Relaxed structures from a DFT study of HfF4 adsorbed on hydroxylated monoclinic ZrO2(-111), with 4.5 bridging OH per nm²

They can include metastable forms and reference structures, such as a clean host or a free molecule. Learned potentials proposed many of the starting structures, and made any amorphous part.

A slab (F4H12HfO78Zr36), relaxed in r2SCAN+rVV10 with the first 45 atoms held:
131
Lattice="11.9703 0 0 -4.9808 11.1149 0 0 0 31" pbc="T T F"
H 0.136 2.003 5.001
H 6.455 5.707 5.001
H 0.808 9.414 5
H 7.439 2.711 5.131
H 1.79 6.416 5.131
H -3.862 10.115 5.135
O -0.314 2.757 5.399
O 6.005 6.461 5.4
O 0.357 10.167 5.4
O 7.946 3.331 5.665
O 2.297 7.037 5.664
O -3.355 10.739 5.665
O 10.665 0.424 6.316
O 5.014 4.129 6.315
O -0.636 7.834 6.316
O 4.149 0.677 6.63
O 8.146 0.699 6.563
Zr 9.684 2.355 6.648
O -1.501 4.382 6.631
O 2.496 4.404 6.561
Zr 4.033 6.059 6.648
O -3.155 8.109 6.562
O 4.819 8.087 6.63
Zr -1.617 9.764 6.647
Zr 3.741 2.632 7.046
Zr -1.91 6.337 7.046
Zr 4.411 10.042 7.046
Zr 6.226 0.108 7.101
Zr 0.575 3.813 7.1
Zr 6.894 7.518 7.101
O 1.75 2.014 7.175
O 8.07 5.719 7.178
O 2.42 9.424 7.178
Zr 0.501 0.4 7.405
Zr 6.821 4.106 7.405
Zr 1.17 7.811 7.405
O 5.89 2.14 7.743
O 0.24 5.845 7.743
O 6.559 9.55 7.743
O -0.659 2.231 8.026
O 5.661 5.936 8.027
O 0.011 9.641 8.027
O 8.57 3.07 8.241
O 2.919 6.775 8.241
O -2.731 10.48 8.24
O 3.797 3.007 8.981
O -1.862 6.706 8.988
O 4.468 10.431 8.993
O 6.692 0.191 9.318
O 1.022 3.898 9.306
O 7.352 7.593 9.33
O 0.238 0.316 9.542
O 6.571 4.018 9.546
O 0.913 7.729 9.545
Zr 5.565 2.025 9.84
Zr -0.094 5.737 9.841
Zr 6.219 9.447 9.868
O 4.249 0.467 10.021
O 4.918 7.873 10.026
O -1.409 4.168 10.054
Zr -0.27 2.334 10.158
Zr 6.04 6.035 10.173
Zr 0.389 9.753 10.166
Zr 8.621 3.54 10.284
Zr 2.968 7.26 10.256
Zr -2.683 10.967 10.254
O 9.75 1.73 10.446
O 4.088 5.434 10.393
O -1.566 9.136 10.406
Zr 8.446 0.149 10.601
Zr 2.774 3.868 10.568
Zr -2.881 7.572 10.586
O 1.785 1.876 10.863
O 8.105 5.545 10.924
O 2.457 9.293 10.893
O 7.297 1.984 11.113
O 1.644 5.695 11.094
O -4 9.414 11.106
O 4.561 2.929 11.417
O -1.109 6.614 11.43
O 5.216 10.3 11.47
O -0.202 2.83 12.184
O 6.082 6.487 12.203
O 0.435 10.211 12.183
O 3.319 7.325 12.375
O -2.324 11.075 12.39
O 8.96 3.604 12.53
O 8.158 0.077 12.732
O 2.452 3.751 12.66
O -3.224 7.471 12.68
Zr 1.54 1.773 13.027
Zr 2.169 9.175 13.018
Zr 7.823 5.477 13.063
O 0.237 0.183 13.272
Zr 2.145 5.791 13.312
O 0.937 7.596 13.296
Zr -3.562 9.503 13.321
Zr 7.685 2.03 13.35
Zr 4.569 3.252 13.363
O 6.597 3.849 13.438
Zr -1.074 7.01 13.362
Zr 5.267 10.641 13.476
O 5.739 1.443 13.659
Zr -1.192 3.692 13.743
O 0.176 5.244 13.75
O 4.183 5.217 13.772
Zr 4.958 7.234 13.788
O -1.477 8.946 13.775
O 6.481 8.895 13.801
Zr -0.701 10.956 13.774
O 3.968 9.108 14.041
O 9.812 1.625 14.1
O 3.313 1.766 14.128
O -2.339 5.503 14.089
O 0.511 2.667 14.654
O 1.069 10.024 14.747
O 6.692 6.304 14.762
O 3.016 6.824 15.025
O -2.68 10.539 15.021
H 1.604 10.639 15.264
H 7.186 6.822 15.404
H 2.568 7.569 15.442
H 1.839 0.12 15.503
O 7.786 1.853 15.511
H 0.52 2.411 15.59
F 5.174 10.774 15.738
F 10.158 3.537 15.837
H 7.046 1.989 16.108
Hf 9.804 1.566 16.237
F -0.338 1.612 16.941
F 8.867 1.388 17.898

A slab (F4H12HfO78Zr36), relaxed in r2SCAN+rVV10 with the first 45 atoms held:
131
Lattice="11.9703 0 0 -4.9808 11.1149 0 0 0 31" pbc="T T F"
H 0.136 2.003 5.001
H 6.455 5.707 5.001
H 0.808 9.414 5
H 7.439 2.711 5.131
H 1.79 6.416 5.131
H -3.862 10.115 5.135
O -0.314 2.757 5.399
O 6.005 6.461 5.4
O 0.357 10.167 5.4
O 7.946 3.331 5.665
O 2.297 7.037 5.664
O -3.355 10.739 5.665
O 10.665 0.424 6.316
O 5.014 4.129 6.315
O -0.636 7.834 6.316
O 4.149 0.677 6.63
O 8.146 0.699 6.563
Zr 9.684 2.355 6.648
O -1.501 4.382 6.631
O 2.496 4.404 6.561
Zr 4.033 6.059 6.648
O -3.155 8.109 6.562
O 4.819 8.087 6.63
Zr -1.617 9.764 6.647
Zr 3.741 2.632 7.046
Zr -1.91 6.337 7.046
Zr 4.411 10.042 7.046
Zr 6.226 0.108 7.101
Zr 0.575 3.813 7.1
Zr 6.894 7.518 7.101
O 1.75 2.014 7.175
O 8.07 5.719 7.178
O 2.42 9.424 7.178
Zr 0.501 0.4 7.405
Zr 6.821 4.106 7.405
Zr 1.17 7.811 7.405
O 5.89 2.14 7.743
O 0.24 5.845 7.743
O 6.559 9.55 7.743
O -0.659 2.231 8.026
O 5.661 5.936 8.027
O 0.011 9.641 8.027
O 8.57 3.07 8.241
O 2.919 6.775 8.241
O -2.731 10.48 8.24
O 3.789 3.001 8.988
O -1.851 6.726 8.992
O 4.467 10.417 8.981
O 6.673 0.194 9.306
O 1.033 3.888 9.33
O 7.361 7.601 9.317
O 0.252 0.313 9.546
O 6.564 4.024 9.545
O 0.908 7.726 9.542
Zr 5.556 2.033 9.841
Zr 6.235 9.435 9.84
Zr -0.1 5.742 9.867
O -1.401 4.168 10.025
O 4.919 7.878 10.021
O 4.241 0.463 10.054
Zr -0.28 2.331 10.172
Zr 6.04 6.048 10.166
Zr 0.4 9.744 10.158
Zr 8.619 3.555 10.256
Zr 2.967 7.263 10.253
Zr -2.68 10.95 10.283
O 9.738 1.73 10.392
O 4.085 5.432 10.406
O -1.551 9.14 10.446
Zr 8.425 0.164 10.567
Zr 2.769 3.867 10.586
Zr -2.854 7.559 10.6
O 1.786 1.841 10.923
O 8.108 5.588 10.893
O 2.455 9.286 10.863
O 7.295 1.99 11.094
O 1.65 5.709 11.105
O -4.003 9.394 11.113
O 4.542 2.909 11.43
O 5.231 10.341 11.417
O -1.104 6.595 11.468
O -0.238 2.781 12.202
O 6.085 6.506 12.183
O 0.469 10.241 12.184
O 8.97 3.62 12.374
O 3.327 7.371 12.39
O -2.341 11.014 12.53
O 8.103 0.047 12.66
O 2.427 3.766 12.68
O -3.142 7.487 12.73
Zr 7.819 5.47 13.017
Zr 2.21 9.183 13.027
Zr 1.503 1.772 13.062
Zr 7.795 2.087 13.312
O 6.588 3.892 13.296
Zr 2.089 5.799 13.32
O 0.906 7.593 13.269
O 0.278 0.143 13.443
Zr 4.576 3.306 13.363
Zr -3.615 9.439 13.351
Zr 5.239 10.662 13.363
Zr -1.053 6.936 13.474
O 5.827 1.54 13.75
O 6.408 8.852 13.656
Zr -0.523 11.103 13.743
O 9.833 1.512 13.772
Zr -1.361 3.53 13.787
O 0.161 5.19 13.799
O 4.173 5.242 13.777
Zr 4.95 7.252 13.773
O -2.352 5.404 14.04
O 3.312 1.799 14.089
O -1.488 9.035 14.098
O 3.983 9.177 14.128
O 6.72 6.32 14.748
O 1.181 10.078 14.654
O 0.374 2.601 14.762
O 8.668 3.121 15.024
O 2.967 6.837 15.019
H 7.255 6.934 15.265
H 0.868 3.123 15.401
H 8.221 3.867 15.44
H 2.504 7.533 15.5
O -3.515 9.244 15.51
H 1.198 9.82 15.589
F -1.139 7.069 15.736
F -1.148 10.945 15.836
H 7.716 9.373 16.11
Hf -1.495 8.974 16.236
F 0.333 9.024 16.943
F -2.431 8.79 17.897

A slab (F4H12HfO78Zr36), relaxed in r2SCAN+rVV10 with the first 45 atoms held:
131
Lattice="11.9703 0 0 -4.9808 11.1149 0 0 0 31" pbc="T T F"
H 0.136 2.003 5.001
H 6.455 5.707 5.001
H 0.808 9.414 5
H 7.439 2.711 5.131
H 1.79 6.416 5.131
H -3.862 10.115 5.135
O -0.314 2.757 5.399
O 6.005 6.461 5.4
O 0.357 10.167 5.4
O 7.946 3.331 5.665
O 2.297 7.037 5.664
O -3.355 10.739 5.665
O 10.665 0.424 6.316
O 5.014 4.129 6.315
O -0.636 7.834 6.316
O 4.149 0.677 6.63
O 8.146 0.699 6.563
Zr 9.684 2.355 6.648
O -1.501 4.382 6.631
O 2.496 4.404 6.561
Zr 4.033 6.059 6.648
O -3.155 8.109 6.562
O 4.819 8.087 6.63
Zr -1.617 9.764 6.647
Zr 3.741 2.632 7.046
Zr -1.91 6.337 7.046
Zr 4.411 10.042 7.046
Zr 6.226 0.108 7.101
Zr 0.575 3.813 7.1
Zr 6.894 7.518 7.101
O 1.75 2.014 7.175
O 8.07 5.719 7.178
O 2.42 9.424 7.178
Zr 0.501 0.4 7.405
Zr 6.821 4.106 7.405
Zr 1.17 7.811 7.405
O 5.89 2.14 7.743
O 0.24 5.845 7.743
O 6.559 9.55 7.743
O -0.659 2.231 8.026
O 5.661 5.936 8.027
O 0.011 9.641 8.027
O 8.57 3.07 8.241
O 2.919 6.775 8.241
O -2.731 10.48 8.24
O 3.799 3.021 8.975
O -1.856 6.709 8.989
O 4.472 10.43 8.991
O 6.691 0.192 9.315
O 1.021 3.902 9.311
O 7.354 7.596 9.326
O 0.236 0.315 9.544
O 6.569 4.021 9.546
O 0.912 7.73 9.544
Zr 5.56 2.027 9.832
Zr -0.091 5.742 9.843
Zr 6.223 9.445 9.866
O 4.248 0.463 10.002
O -1.406 4.168 10.048
O 4.915 7.874 10.008
Zr -0.277 2.333 10.169
Zr 6.04 6.041 10.175
Zr 0.39 9.754 10.17
Zr 8.624 3.552 10.276
Zr 2.97 7.269 10.258
Zr -2.68 10.965 10.252
O 4.091 5.436 10.415
O -1.557 9.133 10.412
O 9.745 1.733 10.451
Zr 8.444 0.143 10.592
Zr 2.769 3.872 10.561
Zr -2.877 7.569 10.584
O 1.784 1.878 10.854
O 8.108 5.56 10.909
O 2.448 9.294 10.893
O 7.296 1.991 11.094
O 1.649 5.705 11.098
O -3.991 9.407 11.1
O 4.52 2.885 11.407
O -1.107 6.598 11.441
O 5.21 10.289 11.466
O -0.214 2.812 12.207
O 6.095 6.545 12.194
O 0.443 10.242 12.196
O 3.337 7.359 12.383
O -2.295 11.073 12.383
O 8.982 3.634 12.518
O 8.135 0.08 12.706
O 2.444 3.759 12.661
O -3.207 7.468 12.682
Zr 1.556 1.76 13.003
Zr 7.834 5.49 13.049
Zr 2.18 9.199 13.037
O 0.248 0.179 13.186
O 6.55 3.89 13.205
Zr 7.663 2.071 13.273
Zr 4.555 3.275 13.339
Zr 2.146 5.809 13.306
O 0.937 7.594 13.26
Zr -3.551 9.503 13.311
Zr -1.066 7.005 13.375
Zr 5.287 10.658 13.466
O 5.754 1.492 13.738
Zr -1.2 3.675 13.786
O 0.195 5.221 13.813
O 4.176 5.233 13.772
Zr 4.971 7.261 13.782
O -1.47 8.943 13.79
O 6.496 8.902 13.8
Zr -0.682 10.961 13.792
O 9.697 1.608 14.06
O 3.311 1.774 14.126
O -2.329 5.492 14.112
O 3.99 9.152 14.079
O 0.489 2.535 14.686
O 6.686 6.273 14.748
O 1.076 10.016 14.74
O 3.01 6.851 15.02
O -2.697 10.558 15.003
H 1.801 0.155 15.438
O 7.773 2.574 15.423
H 7.18 6.721 15.442
H 1.631 10.483 15.388
H 0.884 2.892 15.485
H 2.571 7.593 15.451
F 5.621 11.023 15.692
H 6.918 2.54 15.86
F 10.291 3.384 15.852
Hf 9.416 1.483 16.156
F 7.987 0.168 16.417
F 9.974 1.738 17.966

A slab (H12O78Zr36), relaxed in r2SCAN+rVV10 with the first 45 atoms held:
126
Lattice="11.9703 0 0 -4.9808 11.1149 0 0 0 27" pbc="T T F"
H 0.136 2.003 5.001
H 6.455 5.707 5.001
H 0.808 9.414 5
H 7.439 2.711 5.131
H 1.79 6.416 5.131
H -3.862 10.115 5.135
O -0.314 2.757 5.399
O 6.005 6.461 5.4
O 0.357 10.167 5.4
O 7.946 3.331 5.665
O 2.297 7.037 5.664
O -3.355 10.739 5.665
O 10.665 0.424 6.316
O 5.014 4.129 6.315
O -0.636 7.834 6.316
O 4.149 0.677 6.63
O 8.146 0.699 6.563
Zr 9.684 2.355 6.648
O -1.501 4.382 6.631
O 2.496 4.404 6.561
Zr 4.033 6.059 6.648
O -3.155 8.109 6.562
O 4.819 8.087 6.63
Zr -1.617 9.764 6.647
Zr 3.741 2.632 7.046
Zr -1.91 6.337 7.046
Zr 4.411 10.042 7.046
Zr 6.226 0.108 7.101
Zr 0.575 3.813 7.1
Zr 6.894 7.518 7.101
O 1.75 2.014 7.175
O 8.07 5.719 7.178
O 2.42 9.424 7.178
Zr 0.501 0.4 7.405
Zr 6.821 4.106 7.405
Zr 1.17 7.811 7.405
O 5.89 2.14 7.743
O 0.24 5.845 7.743
O 6.559 9.55 7.743
O -0.659 2.231 8.026
O 5.661 5.936 8.027
O 0.011 9.641 8.027
O 8.57 3.07 8.241
O 2.919 6.775 8.241
O -2.731 10.48 8.24
O 3.789 2.998 8.998
O -1.848 6.724 8.991
O 4.458 10.422 8.98
O 6.679 0.198 9.306
O 1.04 3.893 9.333
O 7.348 7.588 9.304
O 0.247 0.324 9.54
O 6.563 4.019 9.547
O 0.914 7.718 9.541
Zr 5.554 2.028 9.849
Zr 6.232 9.437 9.839
Zr -0.092 5.737 9.858
O 4.241 0.462 10.043
O -1.399 4.178 10.03
O 4.92 7.872 10.047
Zr 0.401 9.738 10.124
Zr -0.278 2.337 10.177
Zr 6.042 6.036 10.169
Zr 8.619 3.563 10.261
Zr 2.974 7.247 10.259
Zr -2.694 10.948 10.284
O 9.737 1.743 10.401
O 4.081 5.419 10.404
O -1.543 9.142 10.44
Zr 8.427 0.173 10.575
Zr 2.772 3.851 10.612
Zr -2.879 7.58 10.582
O 1.778 1.845 10.928
O 8.112 5.589 10.889
O 2.463 9.275 10.867
O 7.303 2 11.111
O 1.65 5.694 11.135
O -4.01 9.395 11.059
O 5.232 10.371 11.407
O 4.546 2.888 11.46
O -1.087 6.633 11.455
O 0.505 10.275 12.129
O -0.228 2.804 12.203
O 6.078 6.442 12.19
O 8.982 3.666 12.4
O 3.319 7.36 12.403
O -2.383 11.017 12.492
O 8.1 0.038 12.675
O 2.431 3.724 12.721
O -3.174 7.48 12.691
Zr 7.828 5.482 13.036
Zr 2.233 9.185 13.019
Zr 1.504 1.761 13.078
Zr 7.798 2.091 13.339
Zr 2.102 5.777 13.349
Zr 4.59 3.241 13.406
O 6.596 3.875 13.356
Zr -1.071 7.013 13.401
O 0.934 7.611 13.352
Zr -3.593 9.419 13.445
Zr 5.244 10.653 13.357
O 0.275 0.146 13.528
O 6.362 8.829 13.563
Zr -0.554 10.978 13.645
O 5.855 1.472 13.774
O 9.834 1.517 13.783
Zr -1.348 3.578 13.784
O 0.153 5.216 13.79
O 4.179 5.194 13.78
Zr 4.964 7.237 13.773
O -1.457 9.045 13.955
O 3.329 1.683 14.137
O -2.332 5.505 14.112
O 3.966 9.181 14.146
O 1.055 10 14.734
O 0.357 2.63 14.777
O 6.748 6.365 14.755
O 8.719 3.161 15.04
O 3.045 6.824 15.041
H 7.297 7.029 15.2
H 0.68 9.24 15.193
H 0.126 1.898 15.36
H 8.276 3.912 15.45
H 2.647 7.594 15.46
O -3.64 9.209 15.454
H 7.501 9.37 15.911
